Relaxed structures: Pnma PbCl2(100) on P63mc CdSe(10-10)

3 cells of PbCl2(100) on 4 of CdSe(10-10), with [001] along [1-210]; the film is strained by +3.9% and −4.4% in the plane and +0.1% along its normal. The learned potential PET-MAD placed the film on the substrate, for up to three pairs of terminations. DFT then relaxed up to 6 Å on each side of the interface, with the rest of the substrate held and the rest of the film rigid, and the same atoms of each slab alone.

The interface (48 Cd, 60 Cl, 30 Pb and 48 Se atoms), relaxed in r2SCAN+rVV10:
186
Lattice="8.6569 0 0 0 14.0974 0 0 0 56" pbc="T T F"
Se 2.163 4.154 7.486
Se 6.492 4.154 7.486
Se 2.163 11.203 7.486
Se 6.492 11.203 7.486
Cd 2.167 6.536 8.323
Cd 6.496 6.536 8.323
Cd 2.167 13.584 8.323
Cd 6.496 13.584 8.323
Cd 0 3.524 8.834
Cd 4.329 3.524 8.834
Cd 0 10.572 8.834
Cd 4.329 10.572 8.834
Se 0.001 0.805 8.954
Se 4.329 0.805 8.954
Se 0.001 7.853 8.954
Se 4.329 7.853 8.954
Se -0.001 4.354 11.388
Se 4.328 4.354 11.388
Se -0.001 11.402 11.388
Se 4.328 11.402 11.388
Cd 0.001 7.003 11.473
Cd 4.329 7.003 11.473
Cd 0.001 14.052 11.473
Cd 4.329 14.052 11.473
Se 2.164 0.87 12.666
Se 6.493 0.87 12.666
Cd 2.164 3.523 12.666
Cd 6.493 3.523 12.666
Se 2.164 7.919 12.666
Se 6.493 7.919 12.666
Cd 2.164 10.571 12.666
Cd 6.493 10.571 12.666
Se 2.164 4.394 15.165
Se 6.493 4.394 15.165
Cd 2.164 7.047 15.165
Cd 6.493 7.047 15.165
Se 2.164 11.443 15.165
Se 6.493 11.443 15.165
Cd 2.164 14.096 15.165
Cd 6.493 14.096 15.165
Se 0 0.87 16.414
Se 4.329 0.87 16.414
Cd 0 3.523 16.414
Cd 4.329 3.523 16.414
Se 0 7.919 16.414
Se 4.329 7.919 16.414
Cd 0 10.571 16.414
Cd 4.329 10.571 16.414
Se 0 4.394 18.913
Se 4.329 4.394 18.913
Cd 0 7.047 18.913
Cd 4.329 7.047 18.913
Se 0 11.443 18.913
Se 4.329 11.443 18.913
Cd 0 14.096 18.913
Cd 4.329 14.096 18.913
Se 2.164 0.87 20.163
Se 6.493 0.87 20.163
Cd 2.164 3.523 20.163
Cd 6.493 3.523 20.163
Se 2.164 7.919 20.163
Se 6.493 7.919 20.163
Cd 2.164 10.571 20.163
Cd 6.493 10.571 20.163
Se 2.164 4.394 22.662
Se 6.493 4.394 22.662
Cd 2.164 7.047 22.662
Cd 6.493 7.047 22.662
Se 2.164 11.443 22.662
Se 6.493 11.443 22.662
Cd 2.164 14.096 22.662
Cd 6.493 14.096 22.662
Cd 4.333 3.442 23.839
Cd 8.655 10.517 23.835
Se 8.648 0.885 23.87
Cd 8.656 3.532 23.894
Se 4.31 7.942 23.916
Se 8.654 7.878 23.942
Cd 4.33 10.599 23.924
Se 4.341 0.805 23.977
Se 4.426 4.43 26.284
Se 0.002 11.417 26.297
Cd 8.502 14.095 26.345
Se 0.052 4.406 26.387
Cd 4.072 7.09 26.414
Se 4.383 11.444 26.449
Cd 0.097 7.068 26.475
Cd 4.568 0.033 26.553
Cd 2.278 3.366 27.235
Cd 6.555 10.248 27.28
Se 2.151 0.776 27.42
Cd 2.178 10.36 27.409
Cd 6.536 3.383 27.475
Se 6.389 7.679 27.584
Se 6.626 0.834 27.948
Se 2.09 7.829 27.968
Cl 1.635 12.019 29.449
Cl 2.904 3.529 29.807
Cl 6.647 4.724 29.763
Cl 7.327 10.142 29.915
Pb 1.678 0.636 30.202
Cl 4.016 9.813 30.315
Pb 5.867 7.604 30.428
Cl 4.295 0.198 30.475
Pb 1.186 10.178 31.492
Pb 5.595 2.706 31.637
Pb 1.189 5.064 31.605
Pb 5.512 11.843 31.644
Cl 8.325 7.459 31.91
Cl 8.393 2.576 32.03
Cl 8.353 12.332 32.303
Cl 3.326 6.686 32.515
Cl 3.128 2.801 33.202
Cl 3.107 11.954 33.16
Cl 5.97 0.43 33.545
Cl 6.189 4.836 33.5
Cl 6.017 9.747 33.501
Cl 0.858 5.107 34.402
Cl 0.876 9.678 34.395
Cl 0.834 0.398 34.485
Pb 3.833 5.059 34.965
Pb 3.623 0.48 35.157
Pb 3.774 9.864 35.225
Pb 8.028 2.722 35.294
Pb 8.028 7.421 35.294
Pb 8.028 12.12 35.294
Cl 5.147 2.724 36.034
Cl 5.147 7.423 36.034
Cl 5.147 12.122 36.034
Cl 1.629 2.735 36.96
Cl 1.629 7.434 36.96
Cl 1.629 12.133 36.96
Cl 7.422 0.37 37.255
Cl 7.422 5.069 37.255
Cl 7.422 9.768 37.255
Cl 3.906 0.384 38.182
Cl 3.906 5.083 38.182
Cl 3.906 9.782 38.182
Pb 1.028 0.378 38.918
Pb 1.028 5.077 38.918
Pb 1.028 9.776 38.918
Pb 5.356 2.739 39.086
Pb 5.356 7.438 39.086
Pb 5.356 12.137 39.086
Cl 8.235 2.73 39.824
Cl 8.235 7.429 39.824
Cl 8.235 12.129 39.824
Cl 3.094 2.726 40.749
Cl 3.094 7.425 40.749
Cl 3.094 12.124 40.749
Cl 5.957 0.382 41.043
Cl 5.957 5.081 41.043
Cl 5.957 9.78 41.043
Cl 0.819 0.374 41.97
Cl 0.819 5.073 41.97
Cl 0.819 9.772 41.97
Pb 3.7 0.368 42.708
Pb 3.7 5.067 42.708
Pb 3.7 9.766 42.708
Pb 8.028 2.722 42.873
Pb 8.028 7.421 42.873
Pb 8.028 12.12 42.873
Cl 5.165 2.727 43.605
Cl 5.165 7.426 43.605
Cl 5.165 12.125 43.605
Cl 1.633 2.73 44.514
Cl 1.633 7.429 44.514
Cl 1.633 12.128 44.514
Cl 7.445 0.32 44.889
Cl 7.445 5.019 44.889
Cl 7.445 9.718 44.889
Cl 3.908 0.396 45.833
Cl 3.908 5.095 45.833
Cl 3.908 9.794 45.833
Pb 1.141 0.425 46.41
Pb 1.141 5.124 46.41
Pb 1.141 9.823 46.41
Pb 5.915 3.096 46.869
Pb 5.915 7.795 46.869
Pb 5.915 12.494 46.869
Cl 0.042 2.786 47.705
Cl 0.042 7.485 47.705
Cl 0.042 12.184 47.705
Cl 6.039 0.478 48.514
Cl 6.039 5.177 48.514
Cl 6.039 9.876 48.514

The strained slab of Pnma PbCl2(100) alone (60 Cl and 30 Pb atoms), relaxed in r2SCAN+rVV10:
90
Lattice="8.6569 0 0 0 14.0974 0 0 0 32" pbc="T T F"
Cl 1.556 12.428 6.537
Cl 2.418 2.931 6.872
Cl 7.169 9.709 6.851
Cl 6.955 5.061 7.024
Cl 4.586 0.246 7.309
Cl 3.689 9.432 7.344
Pb 1.951 0.47 8.238
Pb 0.924 10.342 8.246
Pb 5.307 11.548 8.198
Pb 5.783 7.483 8.262
Pb 0.811 4.817 8.354
Pb 5.443 2.7 8.604
Cl 8.285 2.437 9.001
Cl 8.4 7.486 9.242
Cl 7.968 12.342 9.252
Cl 3.304 6.697 9.676
Cl 3.134 12.135 10.021
Cl 3.085 2.694 10.236
Cl 5.846 9.639 10.354
Cl 5.943 0.641 10.527
Cl 6.14 4.877 10.523
Cl 0.806 5.027 11.329
Cl 0.857 9.802 11.342
Cl 0.832 0.344 11.4
Pb 3.74 5.098 11.973
Pb 3.685 0.475 12.17
Pb 3.681 9.862 12.21
Pb 8.028 2.722 12.268
Pb 8.028 7.421 12.268
Pb 8.028 12.12 12.268
Cl 5.147 2.724 13.008
Cl 5.147 7.423 13.008
Cl 5.147 12.122 13.008
Cl 1.629 2.735 13.935
Cl 1.629 7.434 13.935
Cl 1.629 12.133 13.935
Cl 7.422 0.37 14.229
Cl 7.422 5.069 14.229
Cl 7.422 9.768 14.229
Cl 3.906 0.384 15.156
Cl 3.906 5.083 15.156
Cl 3.906 9.782 15.156
Pb 1.028 0.378 15.892
Pb 1.028 5.077 15.892
Pb 1.028 9.776 15.892
Pb 5.356 2.739 16.06
Pb 5.356 7.438 16.06
Pb 5.356 12.137 16.06
Cl 8.235 2.73 16.798
Cl 8.235 7.429 16.798
Cl 8.235 12.129 16.798
Cl 3.094 2.726 17.723
Cl 3.094 7.425 17.723
Cl 3.094 12.124 17.723
Cl 5.957 0.382 18.017
Cl 5.957 5.081 18.017
Cl 5.957 9.78 18.017
Cl 0.819 0.374 18.944
Cl 0.819 5.073 18.944
Cl 0.819 9.772 18.944
Pb 3.7 0.368 19.682
Pb 3.7 5.067 19.682
Pb 3.7 9.766 19.682
Pb 8.028 2.722 19.847
Pb 8.028 7.421 19.847
Pb 8.028 12.12 19.847
Cl 5.165 2.727 20.579
Cl 5.165 7.426 20.579
Cl 5.165 12.125 20.579
Cl 1.633 2.73 21.488
Cl 1.633 7.429 21.488
Cl 1.633 12.128 21.488
Cl 7.445 0.32 21.863
Cl 7.445 5.019 21.863
Cl 7.445 9.718 21.863
Cl 3.908 0.396 22.807
Cl 3.908 5.095 22.807
Cl 3.908 9.794 22.807
Pb 1.141 0.425 23.384
Pb 1.141 5.124 23.384
Pb 1.141 9.823 23.384
Pb 5.915 3.096 23.843
Pb 5.915 7.795 23.843
Pb 5.915 12.494 23.843
Cl 0.042 2.786 24.679
Cl 0.042 7.485 24.679
Cl 0.042 12.184 24.679
Cl 6.039 0.478 25.488
Cl 6.039 5.177 25.488
Cl 6.039 9.876 25.488

The interface (48 Cd, 60 Cl, 30 Pb and 48 Se atoms), relaxed in r2SCAN+rVV10:
186
Lattice="8.6569 0 0 0 14.0974 0 0 0 57.6" pbc="T T F"
Se 2.163 4.154 7.261
Se 6.492 4.154 7.261
Se 2.163 11.203 7.261
Se 6.492 11.203 7.261
Cd 2.167 6.536 8.097
Cd 6.496 6.536 8.097
Cd 2.167 13.584 8.097
Cd 6.496 13.584 8.097
Cd 0 3.524 8.609
Cd 4.329 3.524 8.609
Cd 0 10.572 8.609
Cd 4.329 10.572 8.609
Se 0.001 0.805 8.728
Se 4.329 0.805 8.728
Se 0.001 7.853 8.728
Se 4.329 7.853 8.728
Se -0.001 4.354 11.163
Se 4.328 4.354 11.163
Cd 0.001 7.003 11.248
Cd 4.329 7.003 11.248
Se -0.001 11.402 11.163
Se 4.328 11.402 11.163
Cd 0.001 14.052 11.248
Cd 4.329 14.052 11.248
Se 2.164 0.87 12.44
Se 6.493 0.87 12.44
Cd 2.164 3.523 12.44
Cd 6.493 3.523 12.44
Se 2.164 7.919 12.44
Se 6.493 7.919 12.44
Cd 2.164 10.571 12.44
Cd 6.493 10.571 12.44
Se 2.164 4.394 14.939
Se 6.493 4.394 14.939
Cd 2.164 7.047 14.939
Cd 6.493 7.047 14.939
Se 2.164 11.443 14.939
Se 6.493 11.443 14.939
Cd 2.164 14.096 14.939
Cd 6.493 14.096 14.939
Se 0 0.87 16.189
Se 4.329 0.87 16.189
Cd 0 3.523 16.189
Cd 4.329 3.523 16.189
Se 0 7.919 16.189
Se 4.329 7.919 16.189
Cd 0 10.571 16.189
Cd 4.329 10.571 16.189
Se 0 4.394 18.688
Se 4.329 4.394 18.688
Cd 0 7.047 18.688
Cd 4.329 7.047 18.688
Se 0 11.443 18.688
Se 4.329 11.443 18.688
Cd 0 14.096 18.688
Cd 4.329 14.096 18.688
Se 2.164 0.87 19.938
Se 6.493 0.87 19.938
Cd 2.164 3.523 19.938
Cd 6.493 3.523 19.938
Se 2.164 7.919 19.938
Se 6.493 7.919 19.938
Cd 2.164 10.571 19.938
Cd 6.493 10.571 19.938
Se 2.164 4.394 22.437
Se 6.493 4.394 22.437
Cd 2.164 7.047 22.437
Cd 6.493 7.047 22.437
Se 2.164 11.443 22.437
Se 6.493 11.443 22.437
Cd 2.164 14.096 22.437
Cd 6.493 14.096 22.437
Cd 8.653 3.503 23.617
Cd 4.331 10.452 23.573
Cd 8.655 10.507 23.612
Se 0.001 0.862 23.666
Se 4.322 0.903 23.671
Cd 4.339 3.568 23.737
Se 0.003 7.87 23.721
Se 4.322 7.814 23.772
Se 4.202 11.44 26.016
Se 8.634 4.374 26.098
Se 0.079 11.457 26.074
Cd 0.041 0.05 26.19
Cd 4.16 0.007 26.168
Se 4.429 4.306 26.323
Cd 8.615 7.064 26.295
Cd 4.258 7.009 26.365
Cd 2.158 10.077 26.794
Cd 2.13 3.144 26.89
Cd 6.446 10.587 26.986
Cd 6.638 3.03 27.218
Se 6.449 8.04 27.439
Se 6.414 0.45 27.451
Se 2.129 0.707 27.642
Se 2.096 7.723 27.714
Cl 8.172 2.563 29.374
Cl 7.899 5.853 29.43
Cl 6.629 11.278 29.453
Pb 7.996 8.555 30.022
Pb 8.003 13.681 30.159
Pb 0.268 4.261 31.33
Cl 6.104 8.742 31.918
Cl 6.044 13.764 31.942
Cl 0.32 11.5 32.037
Cl 6.392 4.181 32.092
Cl 0.452 1.44 32.388
Cl 0.508 7.032 32.366
Cl 3.782 11.208 33.004
Cl 3.837 1.908 33.063
Cl 3.861 6.459 33.078
Pb 6.747 11.314 33.74
Pb 6.702 1.808 33.93
Pb 6.688 6.696 33.94
Pb 2.473 8.788 34.09
Pb 2.429 13.478 34.055
Pb 2.602 4.098 34.267
Cl 8.3 4.229 34.767
Cl 8.207 9.044 34.838
Cl 8.189 13.527 34.886
Cl 4.734 8.842 35.714
Cl 4.691 13.62 35.701
Cl 4.824 4.205 35.81
Cl 1.875 1.879 36.053
Cl 1.875 6.578 36.053
Cl 1.875 11.277 36.053
Cl 7.016 1.865 36.98
Cl 7.016 6.564 36.98
Cl 7.016 11.264 36.98
Pb 4.137 1.871 37.716
Pb 4.137 6.57 37.716
Pb 4.137 11.27 37.716
Pb 8.465 4.209 37.884
Pb 8.465 8.908 37.884
Pb 8.465 13.607 37.884
Cl 2.688 4.218 38.622
Cl 2.688 8.917 38.622
Cl 2.688 13.616 38.622
Cl 6.203 4.222 39.547
Cl 6.203 8.921 39.547
Cl 6.203 13.62 39.547
Cl 0.409 1.867 39.841
Cl 0.409 6.566 39.841
Cl 0.409 11.265 39.841
Cl 3.929 1.875 40.768
Cl 3.929 6.574 40.768
Cl 3.929 11.273 40.768
Pb 6.81 1.881 41.506
Pb 6.81 6.58 41.506
Pb 6.81 11.28 41.506
Pb 2.481 4.227 41.671
Pb 2.481 8.926 41.671
Pb 2.481 13.625 41.671
Cl 8.257 4.225 42.411
Cl 8.257 8.924 42.411
Cl 8.257 13.623 42.411
Cl 4.738 4.213 43.337
Cl 4.738 8.912 43.337
Cl 4.738 13.612 43.337
Cl 1.875 1.879 43.631
Cl 1.875 6.578 43.631
Cl 1.875 11.277 43.631
Cl 7.019 1.869 44.551
Cl 7.019 6.568 44.551
Cl 7.019 11.267 44.551
Pb 4.086 1.916 45.272
Pb 4.086 6.615 45.272
Pb 4.086 11.315 45.272
Pb 8.49 4.213 45.524
Pb 8.49 8.912 45.524
Pb 8.49 13.611 45.524
Cl 2.735 4.233 46.327
Cl 2.735 8.933 46.327
Cl 2.735 13.632 46.327
Cl 6.096 4.208 47.068
Cl 6.096 8.908 47.068
Cl 6.096 13.607 47.068
Cl 0.341 1.868 47.449
Cl 0.341 6.567 47.449
Cl 0.341 11.266 47.449
Pb 6.887 1.861 49.016
Pb 6.887 6.561 49.016
Pb 6.887 11.26 49.016
Cl 7.758 4.211 50.294
Cl 7.758 8.911 50.294
Cl 7.758 13.61 50.294

The strained slab of Pnma PbCl2(100) alone (60 Cl and 30 Pb atoms), relaxed in r2SCAN+rVV10:
90
Lattice="8.6569 0 0 0 14.0974 0 0 0 34.56" pbc="T T F"
Cl 7.422 1.862 6.686
Cl 7.426 6.564 6.689
Cl 7.42 11.262 6.683
Pb 8.371 4.407 7.952
Pb 8.37 9.114 7.951
Pb 8.369 13.806 7.95
Cl 6.283 4.231 9.54
Cl 6.279 8.929 9.545
Cl 6.279 13.63 9.539
Cl 0.525 1.764 9.899
Cl 0.523 6.469 9.893
Cl 0.529 11.168 9.9
Cl 3.892 1.976 10.615
Cl 3.892 6.677 10.618
Cl 3.893 11.376 10.615
Pb 6.764 1.829 11.459
Pb 6.767 6.526 11.46
Pb 6.768 11.228 11.459
Pb 2.513 4.494 11.67
Pb 2.513 9.195 11.672
Pb 2.514 13.894 11.672
Cl 8.249 4.191 12.428
Cl 8.25 8.893 12.425
Cl 8.249 13.596 12.426
Cl 4.728 4.277 13.327
Cl 4.73 8.975 13.326
Cl 4.731 13.675 13.326
Cl 1.877 1.876 13.635
Cl 1.877 6.575 13.635
Cl 1.877 11.274 13.635
Cl 7.018 1.862 14.562
Cl 7.018 6.561 14.562
Cl 7.018 11.26 14.562
Pb 4.139 1.868 15.298
Pb 4.139 6.567 15.298
Pb 4.139 11.266 15.298
Pb 8.467 4.206 15.466
Pb 8.467 8.905 15.466
Pb 8.467 13.604 15.466
Cl 2.69 4.215 16.204
Cl 2.69 8.914 16.204
Cl 2.69 13.613 16.204
Cl 6.205 4.219 17.13
Cl 6.205 8.918 17.13
Cl 6.205 13.617 17.13
Cl 0.411 1.864 17.423
Cl 0.411 6.563 17.423
Cl 0.411 11.262 17.423
Cl 3.931 1.872 18.35
Cl 3.931 6.571 18.35
Cl 3.931 11.27 18.35
Pb 6.811 1.878 19.089
Pb 6.811 6.577 19.089
Pb 6.811 11.277 19.089
Pb 2.482 4.224 19.253
Pb 2.482 8.923 19.253
Pb 2.482 13.622 19.253
Cl 8.258 4.222 19.993
Cl 8.258 8.921 19.993
Cl 8.258 13.62 19.993
Cl 4.74 4.21 20.92
Cl 4.74 8.909 20.92
Cl 4.74 13.609 20.92
Cl 1.877 1.876 21.214
Cl 1.877 6.575 21.214
Cl 1.877 11.274 21.214
Cl 7.021 1.866 22.134
Cl 7.021 6.565 22.134
Cl 7.021 11.264 22.134
Pb 4.088 1.913 22.855
Pb 4.088 6.612 22.855
Pb 4.088 11.311 22.855
Pb 8.492 4.21 23.107
Pb 8.492 8.909 23.107
Pb 8.492 13.608 23.107
Cl 2.736 4.23 23.909
Cl 2.736 8.929 23.909
Cl 2.736 13.629 23.909
Cl 6.098 4.205 24.65
Cl 6.098 8.904 24.65
Cl 6.098 13.604 24.65
Cl 0.343 1.865 25.031
Cl 0.343 6.564 25.031
Cl 0.343 11.263 25.031
Pb 6.889 1.858 26.598
Pb 6.889 6.558 26.598
Pb 6.889 11.257 26.598
Cl 7.76 4.208 27.877
Cl 7.76 8.907 27.877
Cl 7.76 13.607 27.877
